Relaxed structures: amorphous Si56Mg32Ba12 oxide

A learned potential made each cell by melting and quenching, and DFT then relaxed it at 0 K.

A cell of the glass, with its volume free (Ba5Mg13O62Si22), relaxed in r2SCAN+rVV10:
102
Lattice="11.1995 0 0 0 11.1995 0 0 0 11.1995" pbc="T T T"
O 10.285 3.232 0.035
Mg 1.964 1.629 0.273
Mg 8.277 3.016 0.367
O 6.145 8.601 0.504
Si 5.747 10.191 0.502
O 4.213 10.505 0.602
O 10.803 9.046 0.842
O 10.436 5.636 1.085
Si 6.735 7.225 1.075
O 2.318 3.303 1.153
Si 2.842 4.823 1.241
O 8.323 7.103 1.152
Mg 11.102 10.977 1.201
O 6.621 11.094 1.507
O 9.317 0.072 1.914
O 1.577 0.645 1.944
Ba 4.758 1.868 1.887
O 7.593 2.218 1.935
O 4.392 4.699 1.923
Si 9.458 6.365 2.103
O 1.905 5.612 2.247
Si 7.873 0.664 2.278
O 6.047 6.743 2.432
Ba 0.142 3.531 2.581
Mg 9.663 9.244 2.612
O 8.696 5.116 2.936
Si 5.182 5.554 3.055
O 10.155 7.371 3.128
O 7.781 9.029 3.063
O 0.218 10.133 3.298
Si 1.391 0.06 3.475
Ba 1.511 7.752 3.498
O 7.461 0.324 3.852
O 6.22 4.559 3.87
O 4.127 6.279 4.039
O 2.712 10.359 4.007
Si 7.032 9.936 4.112
Si 7.849 4.624 4.231
O 5.358 9.796 4.152
O 4.421 1.148 4.285
O 1.093 1.314 4.439
O 8.365 3.105 4.581
Si 4.141 10.829 4.707
O 8.104 5.513 5.549
Si 4.15 6.332 5.678
O 7.422 9.62 5.669
O 9.701 1.15 6.003
Si 8.865 2.539 6.043
O 2.869 7.288 6.051
O 3.884 4.861 6.214
O 5.472 7.113 6.169
Mg 0.544 1.357 6.259
Ba 5.184 2.547 6.269
O 0.426 6.435 6.285
Mg 5.601 9.099 6.323
O 4.228 10.548 6.31
O 9.98 3.698 6.506
Mg 8.826 10.661 6.513
Mg 9.854 5.753 6.641
Mg 7.031 6.3 6.969
O 7.664 2.537 7.092
Si 1.615 7.106 7.09
O 1.166 3.142 7.164
O 0.885 11.16 7.519
Mg 2.589 4.387 7.575
O 1.385 8.608 7.586
O 8.734 7.016 7.652
O 10.045 9.333 7.768
Si 10.962 3.536 7.856
Si 0.42 9.794 8.113
O 7.754 10.954 8.066
O 5.906 8.954 8.276
O 2.104 6.196 8.435
O 3.838 3.459 8.521
O 10.721 4.911 8.619
O 5.549 1.566 8.726
O 10.497 2.238 8.695
O 6.259 5.685 8.666
Si 9.273 8.116 8.655
Mg 7.483 1.532 8.759
Si 7.033 9.885 8.988
Ba 3.613 10.558 9.061
Mg 5.553 7.41 9.481
O 8.111 8.79 9.549
Si 4.625 2.59 9.571
O 3.729 7.797 9.692
O 0.599 9.665 9.73
O 10.299 7.509 9.768
Si 2.601 6.726 9.995
Si 6.568 4.954 10.08
O 6.304 10.628 10.211
O 8.658 1.507 10.321
Si 10.238 1.904 10.279
O 5.7 3.593 10.436
O 8.092 4.587 10.405
O 3.659 1.731 10.539
Mg 10.041 5.129 10.463
Si 0.144 8.409 10.699
O 0.209 0.942 10.83
O 1.391 7.402 10.835
O 3.036 5.454 10.915
O 6.15 6.225 11.078

A cell of the glass, with its volume free (Ba5Mg12O61Si22), relaxed in r2SCAN+rVV10:
100
Lattice="11.1035 0 0 0 11.1035 0 0 0 11.1035" pbc="T T T"
Mg 8.078 4.079 0.115
Si 0.202 4.694 0.08
O 3.517 5.543 0.071
Si 7.882 9.063 0.137
O 9.754 5.015 0.198
O 6.137 1.187 0.309
O 6.41 5.215 0.262
O 3.033 2.217 0.377
Mg 4.444 3.814 0.363
O 9.464 8.809 0.426
O 9.662 0.255 0.457
O 2.608 8.039 0.53
O 0.966 6.027 0.626
O 0.71 3.326 0.769
Si 2.515 6.454 0.897
O 0.681 9.64 1.033
O 5.333 7.538 1.186
Si 10.203 10.04 1.248
Si 1.871 2.323 1.506
O 7.109 9.451 1.496
O 7.874 2.888 1.608
Si 6.476 2.003 1.716
O 1.053 1.039 1.918
O 5.318 3.118 1.903
Si 6.136 8.419 2.313
O 2.694 6.407 2.517
O 2.481 3.145 2.76
O 9.924 9.943 2.828
O 6.731 1.028 2.972
Ba 9.663 1.578 3.078
O 6.915 7.379 3.25
Ba 2.204 9.378 3.169
Ba 6.639 4.866 3.305
O 5.168 9.281 3.294
Mg 5.475 0.072 4.007
O 3.531 0.239 4.027
Si 2.86 6.153 4.1
Si 2.921 3.24 4.288
O 4.541 3.176 4.461
Mg 9.091 9.317 4.504
O 4.394 6.355 4.56
O 2.396 4.71 4.705
Mg 5.675 7.963 4.804
O 10.347 3.228 4.869
O 1.88 7.149 4.938
Si 2.69 0.572 5.332
O 2.331 2.158 5.345
O 1.24 10.903 5.263
O 9.632 7.557 5.5
O 7.371 8.754 5.51
O 9.745 10.809 5.571
O 5.787 1.126 5.729
Si 5.366 2.668 5.772
O 6.561 3.776 5.885
Mg 0.233 6.693 5.892
O 7.494 6.079 6.033
O 4.266 8.487 6.062
Si 11.083 0.06 6.315
Si 8.188 7.578 6.281
Si 10.589 3.063 6.407
Mg 3.658 6.623 6.526
O 3.424 11.05 6.652
O 0.103 1.589 6.911
O 0.465 4.331 6.971
Si 6.616 5.045 6.964
O 4.432 2.912 7.06
Si 3.958 9.582 7.188
O 9.273 3.146 7.341
O 5.227 5.743 7.325
O 0.433 7.572 7.57
Mg 5.691 0.632 7.695
O 0.397 10.287 7.658
O 8.111 7.784 7.88
O 2.594 5.622 7.974
O 2.718 8.916 8.012
O 5.297 9.857 8.031
Si 1.108 8.886 8.133
Si 1.519 4.455 8.232
O 7.229 1.573 8.324
O 7.326 4.396 8.301
Si 8.108 2.918 8.429
O 2.247 2.999 8.496
Si 3.889 2.706 8.575
Mg 6.555 8.581 8.801
O 4.246 1.206 8.98
Mg 4.252 5.644 9.141
O 4.58 3.776 9.526
Ba 9.861 6.97 9.543
O 0.563 4.652 9.557
O 5.328 7.17 9.654
O 0.842 8.88 9.752
Ba 0.536 1.204 9.933
O 8.71 2.724 9.928
O 7.511 9.991 9.989
Mg 7.806 0.87 10.344
O 7.5 7.53 10.798
O 2.745 10.54 10.75
Mg 4.22 0.736 10.856
Si 6.045 6.747 11.038
Si 1.809 9.299 11.005

A cell of the glass, with its volume free (Ba4Mg13O61Si22), relaxed in r2SCAN+rVV10:
100
Lattice="11.0801 0 0 0 11.0801 0 0 0 11.0801" pbc="T T T"
O 5.426 1.991 0.046
O 7.11 4.684 0.213
O 9.52 0.312 0.329
Si 10.287 7.157 0.261
Si 5.445 0.464 0.625
Mg 8.982 4.444 0.764
Si 3.304 5.222 0.807
O 1.406 0.53 0.859
Si 6.425 5.99 0.863
Si 1.93 8 0.887
O 6.972 11.074 0.891
O 4.83 5.702 1.068
O 2.372 6.457 1.336
Si 8.451 0.017 1.558
O 2.96 3.936 1.682
O 10.014 7.346 1.817
O 4.591 0.454 1.96
O 0.024 2.183 2.181
Mg 3.949 2.367 2.187
O 1.549 8.84 2.167
O 8.833 9.728 2.222
O 7.087 6.384 2.267
Si 1.072 0.923 2.41
O 8.487 1.329 2.624
O 9.283 3.939 2.582
Mg 10.744 9.07 2.707
Mg 8.289 7.877 2.794
Si 9.702 2.47 2.972
O 2.44 1.351 3.123
O 0.284 10.921 3.313
Ba 1.124 4.829 3.459
O 5.368 2.756 3.635
Mg 3.873 10.949 3.698
O 4.351 8.794 3.907
Mg 6.792 1.394 4.048
Ba 5.353 6.037 4.202
O 9.708 8.119 4.229
O 6.966 8.292 4.307
O 10.127 2.344 4.539
O 5.877 10.815 4.475
O 3.346 4.188 4.614
O 1.15 7.245 4.564
Si 5.712 9.222 4.7
Si 4.406 3.054 4.938
Mg 2.659 8.451 4.911
Mg 0.792 0.026 5.205
O 3.924 1.569 5.346
Si 10.892 7.751 5.281
O 2.758 10.44 5.392
O 7.829 1.688 5.645
Mg 8.306 7.739 5.736
Si 9.377 1.888 5.945
O 0.181 9.274 5.939
O 5.394 3.571 6.172
O 7.109 6.246 6.24
O 10.15 0.429 6.272
O 3.389 7.407 6.348
Si 3.097 0.634 6.418
O 10.144 6.837 6.357
O 5.458 8.979 6.351
O 1.613 1.236 6.629
O 8.643 9.377 6.705
Si 10.103 9.959 6.971
O 9.884 2.891 7.094
Si 4.421 8.097 7.317
Ba 6.741 11.032 7.435
O 4.021 0.529 7.703
Mg 0.444 2.156 7.799
Si 5.474 3.489 7.774
Si 6.667 6.198 7.761
O 5.33 7.011 8.12
O 6.416 4.685 8.328
Ba 10.161 5.256 8.253
O 3.95 3.487 8.394
O 10.645 9.908 8.447
O 1.274 3.804 8.485
O 3.849 9.02 8.532
O 6.122 2.25 8.568
O 7.87 6.76 8.719
O 8.726 0.755 9.028
Mg 4.42 1.473 9.343
Si 2.612 3.707 9.31
O 7.316 9.343 9.395
Mg 9.182 9.969 9.653
O 2.205 10.742 9.681
O 0.116 1.486 9.772
Si 7.625 7.882 9.9
Si 3.465 9.715 9.917
O 2.601 2.186 10.1
Si 9.545 1.453 10.18
Mg 6.92 3.047 10.262
O 2.964 4.91 10.32
Si 1.54 0.933 10.412
O 4.7 10.735 10.43
O 9.17 8.091 10.509
O 8.927 2.854 10.635
O 10.116 5.639 10.851
O 0.662 7.788 10.935
O 6.578 7.286 10.96
O 3.145 8.641 11.069

A cell of the glass, with its volume free (Ba5Mg12O61Si22), relaxed in r2SCAN+rVV10:
100
Lattice="10.9409 0 0 0 10.9409 0 0 0 10.9409" pbc="T T T"
O 9.934 0.787 0.02
Ba 5.112 1.73 0.138
O 4.612 7.234 0.196
O 2.264 6.064 0.295
O 7.485 3.227 0.858
O 6.69 8.594 1.029
Si 7.748 9.895 0.994
O 7.009 0.344 1.159
Mg 8.522 1.648 1.2
Mg 10.569 10.215 1.26
Mg 7.854 6.744 1.457
O 6.514 5.415 1.624
O 1.263 2.935 1.748
O 0.41 8.38 1.748
O 1.07 0.183 2.036
O 3.325 1.418 2.241
Si 6.786 3.92 2.184
Ba 3.259 9.639 2.161
O 8.845 9.762 2.15
O 5.384 3.163 2.437
Si 1.718 1.581 2.473
Ba 3.154 4.734 2.457
O 9.479 1.821 2.847
O 9.125 7.146 2.787
Si 10.529 7.887 3.091
O 3.621 7.305 3.348
O 7.748 3.76 3.489
O 5.176 10.758 3.528
Mg 4.662 1.81 3.616
O 10.215 4.333 3.818
O 6.367 7.818 3.81
Mg 8.125 8.66 3.778
Si 9.174 3.049 3.893
O 0.584 6.797 3.895
O 1.573 1.567 4.2
Si 4.992 7.177 4.231
O 10.158 8.989 4.242
Mg 9.513 0.332 4.315
Si 0.242 5.338 4.623
O 5.113 5.553 4.585
O 7.76 10.397 4.613
Si 6.217 10.794 4.732
O 1.7 4.725 4.799
O 2.157 9.86 4.832
O 3.822 3.203 4.933
Mg 2.372 7.893 4.901
O 6.126 1.518 5.042
Si 1.527 0.3 5.314
O 9.204 2.243 5.269
Si 4.58 4.443 5.623
O 4.309 7.921 5.584
Mg 1.902 3.014 5.654
O 0.003 0.241 5.833
O 10.516 5.646 6.115
O 5.634 10.128 6.098
O 2.411 1.117 6.534
Si 6.089 2.114 6.537
O 5.763 3.727 6.535
O 1.958 7.337 6.706
Si 5.088 8.773 6.729
O 3.756 5.195 6.823
Mg 9.882 1.666 7.03
O 0.314 3.187 7.002
O 6.336 7.774 6.988
Ba 10.553 8.708 7.071
O 7.5 1.844 7.234
O 4.945 1.357 7.397
Si 0.011 4.722 7.403
Si 2.61 6.164 7.553
Si 3.387 1.452 7.838
O 4.114 9.104 7.989
O 1.432 5.187 8.066
O 8.514 7.139 8.221
Si 6.887 7.106 8.346
O 9.805 10.854 8.334
O 3.201 2.899 8.473
Mg 4.896 4.244 8.521
O 9.954 5.038 8.652
Si 7.735 2.264 8.81
O 6.28 5.708 8.762
O 9.286 2.6 8.862
O 3.449 6.551 8.891
O 3.127 0.346 9.027
O 6.497 3.184 9.263
Si 9.433 6.414 9.406
O 6.476 8.233 9.441
Si 3.444 9.711 9.354
O 7.598 0.845 9.616
Si 9.069 0.083 9.736
O 10.662 7.387 9.661
O 2.224 9.024 10.089
Ba 0.618 3.022 10.169
Si 3.662 6.062 10.44
O 4.45 4.651 10.493
Mg 6.831 4.772 10.519
O 8.612 9.64 10.536
O 4.687 9.779 10.515
O 8.475 6.028 10.65
Si 5.604 8.425 10.74
Mg 1.116 7.626 10.924

A cell of the glass, with its volume free (Ba5Mg13O62Si22), relaxed in r2SCAN+rVV10:
102
Lattice="11.2244 0 0 0 11.2244 0 0 0 11.2244" pbc="T T T"
O 7.792 2.868 0.031
O 7.382 0.138 0.094
Mg 8.009 5.111 0.127
O 1.535 1.339 0.212
Mg 9.239 1.425 0.237
Mg 6.252 1.657 0.299
O 2.587 9.496 0.343
O 5.192 9.994 0.343
Si 6.8 9.954 0.691
O 10.36 3.001 0.76
O 2.856 6.112 0.888
Mg 5.107 4.6 1.234
O 0.449 8.273 1.545
O 5.321 2.575 1.579
O 6.738 5.473 1.722
Si 1.766 9.145 1.695
Si 1.682 0.983 1.779
O 9.132 5.009 1.949
O 9.507 0.564 1.963
Si 10.394 3.918 2.047
O 0.457 4.828 2.205
O 1.377 10.665 2.194
O 7.033 9.755 2.259
O 3.073 1.516 2.421
Mg 2.264 5.209 2.588
O 3.873 4.184 2.701
Ba 9.595 9.251 2.681
O 0.629 1.679 2.819
Si 4.26 2.595 2.796
O 2.789 8.558 2.805
Si 7.827 5.382 2.905
Si 10.263 1.368 3.087
O 9.879 2.966 3.397
O 8.202 6.848 3.6
Mg 6.189 9.307 3.928
O 5.034 7.708 3.981
O 7.553 4.418 4.147
Si 3.471 7.969 4.134
O 4.771 2.312 4.289
O 10.189 0.389 4.427
O 2.676 6.499 4.397
O 1.929 4.054 4.591
O 5.141 10.713 4.893
O 7.859 8.93 5.089
Mg 6.062 1.217 5.22
Mg 8.919 3.465 5.178
Si 7.946 7.312 5.159
O 8.003 1.653 5.253
Ba 5.074 4.863 5.263
Si 1.774 5.436 5.338
Ba 1.711 1.67 5.356
O 0.274 6.019 5.41
O 3.221 8.987 5.383
Si 9.342 0.897 5.801
O 6.805 6.618 6
O 9.351 7.178 6.054
Si 4.265 10.041 6.101
O 10.361 2.071 6.285
Si 10.374 6.003 6.591
O 9.679 4.574 6.745
O 2.41 5.274 6.83
Mg 9.339 9.075 6.821
O 9.044 10.959 6.838
O 3.191 11.045 6.921
O 5.697 1.365 7.099
O 5.317 9.462 7.154
Mg 5.929 7.711 7.345
O 11.207 9.216 7.294
O 2.201 7.735 7.64
O 4.548 6.465 7.698
O 5.107 3.892 7.782
Si 2.982 6.348 7.929
O 11.068 6.574 7.945
Mg 10.174 2.996 7.999
Si 0.678 8.03 8.124
Si 5.075 2.362 8.181
Si 3.047 0.201 8.52
Ba 7.097 10.945 8.57
O 3.644 1.712 8.68
O 8.564 2.186 8.747
Mg 5.847 5.442 8.891
O 6.879 7.269 8.949
O 8.931 8.91 8.857
O 1.493 0.273 8.979
O 0.389 2.677 9.243
Mg 10.686 9.989 9.227
O 3.857 10.35 9.421
O 7.483 4.59 9.45
O 2.633 5.904 9.47
O 6.044 2.205 9.567
Si 7.552 3.016 9.643
O 0.574 8.429 9.67
Si 8.109 7.839 9.831
Si 0.646 1.314 10.019
O 10.522 0.414 10.278
O 4.167 7.824 10.386
O 8.936 6.701 10.625
O 4.926 5.315 10.66
Si 3.646 6.302 10.738
Si 3.941 9.381 10.735
Ba 0.248 6.238 11.034
O 7.511 8.797 11.045

A cell of the glass, with its volume free (Ba4Mg13O61Si22), relaxed in r2SCAN+rVV10:
100
Lattice="11.1342 0 0 0 11.1342 0 0 0 11.1342" pbc="T T T"
O 1.609 6.836 0.046
Si 8.822 3.421 0.21
O 10.551 10.56 0.164
Mg 6.875 5.936 0.442
O 3.574 1.521 0.673
O 3.999 10.105 0.676
O 10.321 6.975 0.924
Si 2.889 2.978 1.026
Si 4.592 8.57 1.053
Si 8.885 7.592 1.316
O 1.626 10.992 1.284
Si 0.723 6.961 1.375
Si 3.248 0.163 1.546
O 7.932 0.572 1.628
Mg 11.02 3.857 1.741
O 9.124 2.905 1.753
O 5.468 5.924 1.776
O 6.008 8.701 1.808
O 1.538 2.882 1.872
O 3.997 3.726 1.974
O 8.026 6.485 2.059
O 3.493 7.973 2.123
O 8.973 8.996 2.14
Mg 10.704 10.123 2.135
O 0.851 8.364 2.223
Mg 7.239 10.068 2.302
O 1.059 5.755 2.447
Si 8.873 1.485 2.574
O 10.317 0.806 2.769
Si 4.735 4.902 2.758
Mg 6.466 7.168 2.974
O 3.516 0.287 3.092
O 10.35 4.474 3.53
Si 3.546 7.463 3.646
O 3.759 5.858 3.699
O 5.847 4.257 3.813
Si 0.781 8.345 3.894
O 8.207 1.914 3.96
Si 0.355 5.501 4.005
Ba 1.283 1.134 4.192
O 0.122 9.75 4.189
O 10.944 7.065 4.274
O 4.835 8.189 4.312
O 6.754 10.031 4.253
O 2.249 7.973 4.463
Mg 9.212 3.409 4.646
O 6.919 6.589 4.74
Si 6.534 5.088 5.095
Si 5.557 9.399 5.107
O 1.141 4.959 5.271
Ba 8.88 8.488 5.329
Ba 6.191 1.731 5.368
O 7.834 4.306 5.675
O 4.5 10.501 5.681
O 10.548 2.522 5.818
O 5.335 4.827 6.204
O 6.202 8.755 6.475
Mg 0.596 3.984 6.841
O 10.908 8.646 7.134
O 8.167 1.814 7.164
Si 9.737 2.147 7.219
Si 3.995 10.873 7.212
O 2.374 10.996 7.203
O 9.111 6.728 7.297
Mg 8.442 4.947 7.529
O 4.774 1.031 7.696
Si 5.292 5.278 7.773
O 4.782 6.836 7.761
O 9.968 3.698 7.948
Si 5.48 8.283 7.867
Mg 1.264 9.495 7.942
O 10.722 1.228 8.119
Si 10.025 7.743 8.143
O 1.869 3.045 8.183
O 4.378 9.508 8.161
O 6.71 4.943 8.432
O 4.205 4.323 8.547
Mg 1.519 1.133 8.558
O 1.81 5.42 8.928
O 2.147 8.038 8.879
O 9.119 8.851 8.938
O 6.615 8.179 8.956
Si 2.7 4.087 9.122
O 10.907 6.947 9.252
Ba 6.365 2.287 9.353
Mg 10.666 2.76 9.64
Si 1.353 6.839 9.556
O 1.703 10.483 9.746
Si 7.781 8.842 9.841
Mg 3.312 9.19 9.945
O 8.839 2.098 10.359
O 7.425 10.288 10.375
O 0.854 1.606 10.456
O 2.839 3.729 10.694
O 4.522 7.889 10.763
Si 0.853 0.083 10.962
Mg 8.833 0.259 10.994
O 8.014 7.695 11.023
O 10.263 4.129 11.052
O 7.439 4.174 11.132
